Relaxed crystal structures

RbPO3 (Cmcm), relaxed in r2SCAN:
{"group": "Cmcm", "cell": {"a": 5.972, "b": 12.999, "c": 4.829}, "sites": [["Rb", "4c", 0, 0.3459, 0.25], ["P", "4c", 0, 0.0792, 0.25], ["O", "4a", 0, 0, 0], ["O", "8g", 0.2148, 0.1372, 0.25]]}

LiPO3 (C2/c), relaxed in r2SCAN:
{"group": "C2/c", "cell": {"a": 9.808, "b": 9.159, "c": 4.93, "beta": 110.67}, "sites": [["Li", "4e", 0, 0.8824, 0.25], ["Li", "4e", 0, 0.2163, 0.25], ["P", "8f", 0.2923, 0.0911, 0.2639], ["O", "8f", 0.1298, 0.088, 0.1501], ["O", "8f", 0.3725, 0.2302, 0.3628], ["O", "8f", 0.3519, 0.0239, 1.0268]]}

LiPO3 (Aem2), relaxed in r2SCAN:
{"group": "Aem2", "cell": {"a": 5.338, "b": 9.34, "c": 4.765}, "sites": [["Li", "4a", 0, 0, 0], ["P", "4c", 0.3253, 0.25, 0.2054], ["O", "4c", 0.4225, 0.25, 0.886], ["O", "8d", 0.1892, 0.1132, 0.2514]]}
